Relaxed structures: P4/mmm TaRu(101) on R-3c LaAlO3(11-20)

3 cells of TaRu(101) on 1 of LaAlO3(11-20), with [1-1-1] along [1-10-1]; the film is strained by +1.3% and −4.0% in the plane and +1.5% along its normal. The learned potential PET-MAD placed the film on the substrate, for up to three pairs of terminations. DFT then relaxed up to 6 Å on each side of the interface, with the rest of the substrate held and the rest of the film rigid, and the same atoms of each slab alone.

The interface (14 Al, 14 La, 42 O, 18 Ru and 18 Ta atoms), relaxed in r2SCAN+rVV10:
106
Lattice="5.3394 0 0 -0.0204 7.5582 0 0 0 44.8" pbc="T T F"
O 1.689 0.021 6.617
O 3.636 3.759 6.618
O -0.015 5.668 7.512
O -0.003 1.89 7.645
La 2.665 1.893 7.602
La 2.654 5.67 7.558
Al 5.11 3.799 7.706
Al 0.199 7.539 7.706
O 1.404 3.832 8.771
O 3.905 7.505 8.766
O 4.12 3.844 9.196
O 1.188 7.489 9.194
O 2.665 1.889 10.204
Al 2.655 0.007 10.321
La 5.334 1.892 10.326
Al 2.674 3.772 10.322
La 5.323 5.67 10.34
O 2.656 5.67 10.427
O 4.045 0.082 11.614
O 1.286 3.697 11.617
O 1.388 0.105 11.724
O 3.943 3.671 11.723
O -0.015 5.669 12.849
Al 0 0 12.999
La 2.665 1.89 12.999
Al -0.01 3.779 12.999
La 2.654 5.669 12.999
O -0.005 1.89 13.149
O 3.919 3.885 14.261
O 1.39 7.452 14.261
O 1.249 3.885 14.412
O 4.06 7.452 14.412
O 2.665 1.89 15.523
Al 2.67 0 15.674
La -0.005 1.89 15.674
Al 2.659 3.779 15.674
La -0.015 5.669 15.674
O 2.654 5.669 15.824
O 1.26 0.106 16.936
O 4.07 3.673 16.936
O 3.929 0.106 17.087
O 1.4 3.673 17.087
O -0.015 5.669 18.198
Al 0 0 18.349
La 2.665 1.89 18.349
Al -0.01 3.779 18.349
La 2.654 5.669 18.349
O -0.005 1.89 18.499
O 1.339 3.912 19.67
O 4.01 3.882 19.73
O 3.969 7.426 19.67
O 1.298 7.455 19.73
O 2.663 1.89 20.806
La 5.333 1.889 21.008
La 5.323 5.669 20.984
Al 2.706 0.046 21.052
Al 2.621 3.734 21.052
O 2.654 5.669 21.173
O 4.131 0.206 22.26
O 1.194 3.574 22.259
O 1.418 0.191 22.586
O 3.906 3.589 22.585
O 5.32 5.669 23.418
La 2.652 5.67 23.598
Al 0.064 3.827 23.723
Al 5.239 7.511 23.726
La 2.661 1.89 23.986
O 5.33 1.892 24.312
O 1.593 3.987 24.704
O 3.709 7.354 24.704
Ta 5.33 1.892 26.497
Ta 1.741 4.374 26.632
Ta 3.556 6.969 26.632
Ru 4.397 4.398 26.941
Ru 0.901 6.951 26.94
Ru 2.659 1.893 27.035
Ta 1.759 0.633 29.04
Ta 3.564 3.153 29.038
Ta 5.319 5.672 29.015
Ru 4.454 0.627 29.062
Ru 0.864 3.161 29.062
Ru 2.647 5.673 29.077
Ru 2.678 1.882 31.216
Ru 4.45 4.409 31.218
Ru 0.884 6.917 31.222
Ta 0.023 1.869 31.418
Ta 1.793 4.385 31.405
Ta 3.571 6.912 31.407
Ta 2.177 0.344 33.676
Ru 4.847 0.344 33.676
Ru 1.281 2.864 33.676
Ta 3.95 2.864 33.676
Ta 0.384 5.383 33.676
Ru 3.054 5.383 33.676
Ta 0.435 1.578 35.969
Ru 3.109 1.572 35.971
Ta 2.209 4.098 35.969
Ru 4.882 4.092 35.971
Ru 1.316 6.611 35.971
Ta 3.982 6.617 35.969
Ru 4.892 0.312 38.044
Ru 1.325 2.832 38.044
Ru 3.098 5.351 38.044
Ta 2.22 0.324 38.294
Ta 3.993 2.843 38.294
Ta 0.426 5.362 38.294

The strained slab of P4/mmm TaRu(101) alone (18 Ru and 18 Ta atoms), relaxed in r2SCAN+rVV10:
36
Lattice="5.3394 0 0 -0.0204 7.5582 0 0 0 25.6" pbc="T T F"
Ta 4.927 2.167 6.941
Ta 1.36 4.686 6.941
Ta 3.134 7.206 6.941
Ru 2.259 2.166 7.232
Ru 4.032 4.685 7.232
Ru 0.466 7.205 7.232
Ta 1.366 0.914 9.288
Ru 4.034 0.912 9.29
Ru 0.468 3.431 9.29
Ta 3.139 3.433 9.288
Ru 2.241 5.95 9.29
Ta 4.912 5.953 9.288
Ru 2.285 2.155 11.463
Ru 4.058 4.675 11.463
Ru 0.492 7.194 11.463
Ta 4.969 2.139 11.684
Ta 1.402 4.659 11.684
Ta 3.175 7.178 11.684
Ta 1.806 0.607 13.93
Ru 4.475 0.607 13.93
Ru 0.909 3.126 13.93
Ta 3.579 3.126 13.93
Ta 0.012 5.646 13.93
Ru 2.682 5.646 13.93
Ta 0.064 1.841 16.223
Ru 2.737 1.835 16.225
Ta 1.837 4.36 16.223
Ru 4.51 4.354 16.225
Ru 0.944 6.874 16.225
Ta 3.61 6.88 16.223
Ru 4.52 0.575 18.298
Ru 0.954 3.094 18.298
Ru 2.727 5.614 18.298
Ta 1.848 0.586 18.548
Ta 3.621 3.105 18.548
Ta 0.055 5.625 18.548

The interface (14 Al, 14 La, 42 O, 18 Ru and 18 Ta atoms), relaxed in r2SCAN+rVV10:
106
Lattice="5.3394 0 0 -0.0204 7.5582 0 0 0 44.8" pbc="T T F"
O 3.661 0.018 6.643
O 1.663 3.761 6.639
O -0.013 5.671 7.546
La 2.662 1.891 7.607
La 2.653 5.672 7.566
O -0.005 1.888 7.671
Al 0.2 3.797 7.733
Al 5.107 7.542 7.734
O 3.891 3.825 8.743
O 1.415 7.513 8.752
O 1.177 3.83 9.242
O 4.129 7.504 9.243
O 2.667 1.89 10.226
Al 2.667 0.007 10.33
La -0.005 1.89 10.334
Al 2.662 3.771 10.329
La -0.015 5.671 10.354
O 2.654 5.668 10.421
O 1.22 0.08 11.546
O 4.11 3.7 11.544
O 3.873 0.086 11.812
O 1.455 3.691 11.812
O -0.015 5.669 12.857
Al 0 0 13.008
La 2.665 1.89 13.008
Al -0.01 3.779 13.008
La 2.654 5.669 13.008
O -0.005 1.89 13.158
O 3.919 3.885 14.27
O 1.39 7.452 14.27
O 1.249 3.885 14.42
O 4.06 7.452 14.42
O 2.665 1.89 15.532
Al 2.67 0 15.682
La -0.005 1.89 15.682
Al 2.659 3.779 15.682
La -0.015 5.669 15.682
O 2.654 5.669 15.833
O 1.26 0.106 16.944
O 4.07 3.673 16.944
O 3.929 0.106 17.095
O 1.4 3.673 17.095
O -0.015 5.669 18.207
Al 0 0 18.357
La 2.665 1.89 18.357
Al -0.01 3.779 18.357
La 2.654 5.669 18.357
O -0.005 1.89 18.508
O 3.879 3.811 19.575
O 1.429 7.527 19.575
O 1.214 3.813 19.828
O 4.093 7.525 19.828
La 5.333 1.89 20.999
O 2.653 5.669 20.956
La 5.323 5.668 21.026
O 2.663 1.89 21.06
Al 2.678 3.85 21.052
Al 2.629 7.488 21.052
O 4.159 3.903 22.213
O 1.146 7.436 22.212
O 1.433 3.928 22.63
O 3.87 7.41 22.629
O 5.331 1.89 23.465
La 2.662 1.89 23.576
Al 0.066 0.065 23.734
Al 5.258 3.715 23.736
La 2.651 5.669 23.963
O 5.32 5.671 24.27
O 1.616 0.194 24.681
O 3.706 3.588 24.682
Ta 5.319 5.671 26.481
Ta 1.754 0.593 26.61
Ta 3.564 3.19 26.61
Ru 4.408 0.62 26.92
Ru 0.91 3.171 26.919
Ru 2.648 5.671 27.015
Ta 5.33 1.893 28.994
Ta 1.749 4.411 29.019
Ru 4.444 4.407 29.04
Ru 0.853 6.939 29.039
Ta 3.553 6.933 29.018
Ru 2.657 1.894 29.055
Ru 4.461 0.629 31.196
Ru 0.894 3.138 31.2
Ru 2.667 5.662 31.194
Ta 1.804 0.606 31.385
Ta 3.581 3.133 31.387
Ta 0.013 5.648 31.398
Ta 0.396 1.604 33.655
Ru 3.065 1.604 33.655
Ta 2.169 4.123 33.655
Ru 4.838 4.123 33.655
Ru 1.272 6.642 33.655
Ta 3.942 6.642 33.655
Ta 2.22 0.318 35.948
Ru 4.894 0.312 35.949
Ru 1.327 2.832 35.949
Ta 3.993 2.837 35.948
Ta 0.427 5.357 35.948
Ru 3.1 5.351 35.949
Ru 3.11 1.572 38.023
Ru 4.883 4.091 38.023
Ru 1.317 6.61 38.023
Ta 0.438 1.583 38.273
Ta 2.211 4.102 38.273
Ta 3.984 6.622 38.273

The interface (14 Al, 14 La, 42 O, 18 Ru and 18 Ta atoms), relaxed in r2SCAN+rVV10:
106
Lattice="5.3394 0 0 -0.0204 7.5582 0 0 0 44.8" pbc="T T F"
O 1.657 0.021 6.668
O 1.631 3.772 6.712
O 5.159 5.679 7.515
La 2.596 5.682 7.637
La 2.603 1.896 7.655
O 5.227 1.883 7.682
Al 0.139 3.81 7.782
Al 0.149 7.535 7.76
O 3.912 3.824 8.864
O 3.961 7.517 8.943
O 1.243 7.45 9.185
O 1.189 3.871 9.253
O 2.647 1.891 10.256
Al 2.665 0.006 10.38
La 5.32 1.877 10.383
Al 2.667 3.773 10.379
La 5.282 5.689 10.407
O 2.71 5.666 10.499
O 4.091 3.672 11.622
O 1.333 0.093 11.733
O 3.996 0.099 11.727
O 1.436 3.693 11.842
O -0.015 5.669 12.907
Al 0 0 13.057
La 2.665 1.89 13.057
Al -0.01 3.779 13.057
La 2.654 5.669 13.057
O -0.005 1.89 13.208
O 3.919 3.885 14.32
O 1.39 7.452 14.32
O 1.249 3.885 14.47
O 4.06 7.452 14.47
O 2.665 1.89 15.582
Al 2.67 0 15.732
La -0.005 1.89 15.732
Al 2.659 3.779 15.732
La -0.015 5.669 15.732
O 2.654 5.669 15.883
O 1.26 0.106 16.994
O 4.07 3.673 16.994
O 3.929 0.106 17.145
O 1.4 3.673 17.145
O -0.015 5.669 18.256
Al 0 0 18.407
La 2.665 1.89 18.407
Al -0.01 3.779 18.407
La 2.654 5.669 18.407
O -0.005 1.89 18.557
O 1.334 3.913 19.731
O 1.364 7.445 19.706
O 4.002 3.891 19.768
O 4.041 7.438 19.822
O 2.688 1.887 20.858
La 0.016 5.67 21.03
Al 2.674 0.043 21.122
La 5.294 1.867 21.075
Al 2.626 3.736 21.097
O 2.663 5.672 21.235
O 1.189 3.564 22.299
O 1.277 0.199 22.414
O 3.964 0.224 22.577
O 3.898 3.575 22.59
O 5.253 5.676 23.448
Al 0.028 3.827 23.728
La 2.769 5.685 23.665
Al 0.054 7.498 23.854
La 2.574 1.893 23.965
O 5.273 1.901 24.324
O 1.516 4.052 24.712
O 1.61 7.258 24.981
Ta 4.951 1.98 26.473
Ta 1.356 4.388 26.621
Ta 3.075 7.066 26.629
Ru 4.031 4.49 26.866
Ru 0.368 7.07 26.866
Ru 2.276 1.981 27.029
Ta 1.357 0.7 29.016
Ru 4.056 0.673 29.01
Ru 0.469 3.219 29.024
Ta 3.178 3.222 29.007
Ru 2.234 5.75 28.989
Ta 4.92 5.729 28.973
Ru 2.291 1.939 31.163
Ru 4.058 4.468 31.165
Ru 0.494 6.973 31.163
Ta 4.973 1.926 31.384
Ta 1.407 4.44 31.373
Ta 3.185 6.965 31.374
Ta 1.807 0.396 33.621
Ru 4.477 0.396 33.621
Ru 0.91 2.915 33.621
Ta 3.58 2.915 33.621
Ta 0.014 5.434 33.621
Ru 2.683 5.434 33.621
Ta 0.065 1.629 35.914
Ru 2.739 1.624 35.916
Ta 1.838 4.149 35.914
Ru 4.512 4.143 35.916
Ru 0.945 6.662 35.916
Ta 3.611 6.668 35.914
Ru 4.522 0.364 37.989
Ru 0.955 2.883 37.989
Ru 2.728 5.402 37.989
Ta 1.85 0.375 38.239
Ta 3.623 2.894 38.239
Ta 0.056 5.414 38.239
